Relaxed point defects in Sr3SbBO3 (P63/mmc)

Each is one defect in a periodic cell, named by the atoms that it adds and removes. Nearby atoms may have rearranged, and its site needn't be the most stable one. Unless it was free, the lattice is the bulk crystal's, which may come from another functional.

One Sr vacancy (B18O54Sb18Sr53, charge -2), relaxed in r2SCAN:
143
Lattice="0 0 13.6726 16.0327 0 0 8.0163 13.8847 0" pbc="T T T"
Sb 2.666 4.62 -0.001
Sb 5.347 9.264 -0.001
Sr 8.013 1.534 1.528
Sr 5.333 6.177 1.528
Sr 10.695 6.177 1.525
Sr 16.03 6.173 1.523
Sr 13.362 10.797 1.522
Sr 18.702 10.797 1.523
Sr 2.453 1.413 1.619
Sr 13.577 1.42 1.62
Sr 8.015 11.054 1.621
Sr 5.33 0.02 3.419
Sr 10.7 0.022 3.42
O 4.127 2.386 3.418
O 6.534 2.392 3.42
O 9.493 2.393 3.419
O 11.897 2.386 3.419
O 14.812 2.534 3.42
O 17.244 2.527 3.419
B 5.322 3.074 3.419
B 10.705 3.077 3.419
B 16.03 3.168 3.418
O 5.336 4.465 3.419
O 10.688 4.469 3.419
Sr 2.678 4.601 3.419
Sr 8.015 4.629 3.417
Sr 13.348 4.605 3.42
O 16.033 4.565 3.42
O 6.818 7.028 3.418
O 9.212 7.028 3.419
O 12.16 7.022 3.418
O 14.561 7.027 3.419
O 17.502 7.029 3.419
O 19.902 7.022 3.418
B 8.015 7.737 3.419
B 13.362 7.714 3.419
B 18.701 7.715 3.419
O 8.015 9.115 3.418
O 13.367 9.096 3.418
O 18.696 9.097 3.419
Sr 5.368 9.262 3.42
Sr 10.661 9.26 3.42
Sr 16.031 9.255 3.42
O 9.603 11.565 3.418
O 11.972 11.598 3.42
O 14.838 11.643 3.418
O 17.226 11.645 3.419
O 20.093 11.599 3.419
O 22.464 11.573 3.419
B 10.764 12.298 3.418
B 16.031 12.339 3.419
B 21.3 12.302 3.418
O 10.824 13.67 3.419
O 16.032 13.726 3.417
O 21.239 13.674 3.418
Sr 2.453 1.413 5.218
Sr 13.576 1.419 5.218
Sr 8.014 11.053 5.216
Sr 8.014 1.532 5.31
Sr 5.332 6.178 5.31
Sr 10.696 6.178 5.312
Sr 16.03 6.174 5.315
Sr 13.363 10.797 5.316
Sr 18.702 10.798 5.315
Sb 5.336 -0.001 6.84
Sb 10.693 -0.001 6.842
Sb 2.667 4.621 6.839
Sb 8.014 4.627 6.835
Sb 13.361 4.621 6.842
Sb 5.346 9.262 6.842
Sb 10.682 9.263 6.842
Sb 16.032 9.255 6.848
Sb 16.029 -0.001 6.962
Sr 5.325 3.073 8.341
Sr 10.702 3.074 8.34
Sr 8.013 7.729 8.34
Sr 16.031 3.075 8.354
Sr 13.352 7.707 8.351
Sr 18.71 7.706 8.35
Sr 10.679 12.346 8.355
Sr 16.03 12.348 8.351
Sr 21.382 12.344 8.356
Sr 16.03 -0.001 10.254
O 2.683 0.16 10.256
O 8.014 0.158 10.257
O 13.344 0.16 10.256
B 2.675 1.544 10.256
B 8.013 1.545 10.256
B 13.353 1.545 10.255
O 1.481 2.244 10.256
O 3.875 2.238 10.256
O 6.814 2.237 10.256
O 9.214 2.236 10.256
O 12.152 2.237 10.255
O 14.548 2.243 10.255
Sr 8.013 4.626 10.253
Sr 13.363 4.623 10.257
Sr 18.697 4.623 10.255
O 5.344 4.782 10.257
O 10.683 4.781 10.257
O 16.031 4.787 10.257
B 5.346 6.167 10.255
B 10.682 6.167 10.255
B 16.03 6.171 10.256
O 4.144 6.86 10.256
O 6.545 6.86 10.256
O 9.483 6.861 10.256
O 11.882 6.86 10.256
O 14.831 6.865 10.256
O 17.23 6.864 10.257
Sr 10.686 9.26 10.256
Sr 16.031 9.255 10.257
Sr 21.374 9.261 10.257
O 8.014 9.404 10.256
O 13.36 9.411 10.256
O 18.699 9.409 10.256
B 8.014 10.79 10.256
B 13.36 10.796 10.256
B 18.699 10.794 10.255
O 6.812 11.476 10.256
O 9.217 11.476 10.255
O 12.161 11.488 10.256
O 14.56 11.488 10.256
O 17.5 11.488 10.256
O 19.897 11.488 10.256
Sr 13.354 13.879 10.255
Sr 18.707 13.879 10.256
Sr 5.324 3.073 12.171
Sr 10.703 3.073 12.17
Sr 16.03 3.076 12.158
Sr 8.013 7.731 12.171
Sr 13.352 7.707 12.16
Sr 18.71 7.707 12.162
Sr 10.679 12.345 12.157
Sr 16.029 12.347 12.161
Sr 21.381 12.344 12.155
Sb 16.028 -0.001 13.546
Sb 5.336 -0.001 13.67
Sb 8.014 4.626 13.67
Sb 13.361 4.621 13.671
Sb 10.682 9.262 13.671
Sb 16.031 9.255 13.667
Sb 18.706 13.882 13.67
